Computed properties of Y4Mn3Re3Ni2Si8 (I-42m)

Y4Mn3Re3Ni2Si8 was derived from Y2Mn3RuSi4 (P-4m2; itself a constructed crystal) by replacing Ru by Ni, then replacing 50% of the Mn by Re in an ordered pattern.

Method
We optimised the atoms and lattice with plane-wave r2SCAN in our DFT code, keeping the symmetry. For comparison we relaxed it with the hybrid HSE06 (our DFT code).

Computing times, on virtual CPUs of a shared AMD EPYC server
Method | k-points | One run
r2SCAN (our DFT code) | 6×6×6 | 4.3 min on 4 CPUs
r2SCAN (VASP) | 6×6×6 | not given
r2SCAN (our DFT code, second run) | 6×6×6 | 1.8 min on 2 CPUs
HSE06 (our DFT code) | 6×6×6 | 3.2 min on 16 CPUs
PBEsol+DMFT (w2dynamics) | 6×6×6 | not given
One run is the wall time to compute the 20-atom cell from scratch, at fixed geometry with those k-points, plus any analysis of its bands, orbitals and charges, which differs between methods. DMFT's k-points and times are for primitive cells, which can have fewer atoms, and one run covers its bands and all the iterations of its loop.

r2SCAN tends to overstate a metal's moments. The formation energy's elemental references include antiferromagnetic fcc Mn. HSE06 tends to make a metal's bands too wide and its moments too large, so a GGA is often nearer to measurement. The density of states is a broadened average over interpolated bands, and can be 20% or more from the value at the Fermi level itself. Bulk Y4Mn3Re3Ni2Si8 was computed with parallel spins. At its relaxed geometry under PBEsol, one antiparallel start ends about 50 meV per magnetic atom higher, and no other order was tried. That test may not hold for r2SCAN, which finds much larger moments.

Properties
Formation energy (eV/atom): r2SCAN gives −0.672, HSE06 gives −0.637
Spin moment per atom (μB): r2SCAN gives 0.53, HSE06 gives 0.58
Volume per atom (Å³): r2SCAN gives 16.34, HSE06 gives 16.47
Density of states within 0.4 eV of E_F (states/eV per atom): r2SCAN gives 0.52, HSE06 gives 0.35

It has no band gap in r2SCAN. It has none in HSE06 either. PBEsol in our DFT code disagrees on the spin moment per atom, giving 0.24 μB. VdW-DF2 in the program VASP disagrees on the density of states within 0.4 eV of E_F, giving 0.72 states/eV per atom. Dynamical mean-field theory (PBEsol+DMFT in w2dynamics; U = 6 eV and J = 0.76 eV on Mn d; U = 8.5 eV and J = 0.93 eV on Ni d) describes the paramagnet at 600 K. Such results depend on U and J. The paramagnet is a bad metal, in which d electrons of Mn scatter too strongly to form quasiparticles, so it has no mass enhancement. It has unscreened d moments of up to 2.6 μB.

Stability
At 0 K, the machine-learned potential SevenNet-l3i5 finds no imaginary vibration in a supercell of 80 atoms. Its r2SCAN energy of mixing from Y2Mn3NiSi4 and Y2Re3NiSi4 in the P-4m2 structure is −20 meV/atom.

Structure
The crystal is tetragonal (I-42m). Its primitive cell in extended XYZ format, in Å:
20
Lattice="-3.9762 3.9762 0 -3.9762 -3.9762 0 3.9762 0 10.3326" pbc="T T T"
Si 0.029 1.988 6.473
Si -0.029 -1.988 6.473
Si -5.964 0.029 3.86
Si -1.988 -0.029 3.86
Si 0.01 1.988 8.923
Si -0.01 -1.988 8.923
Si -5.964 0.01 1.409
Si -1.988 -0.01 1.409
Re 0 0 0
Re -3.976 0 0
Re -1.988 -1.988 5.166
Mn -1.988 1.988 10.317
Mn -1.988 1.988 0.016
Mn -1.988 1.988 5.166
Y -3.997 -1.988 2.652
Y -3.956 1.988 2.652
Y 1.988 -0.021 7.681
Y -1.988 0.021 7.681
Ni 0 0 5.166
Ni -3.976 0 5.166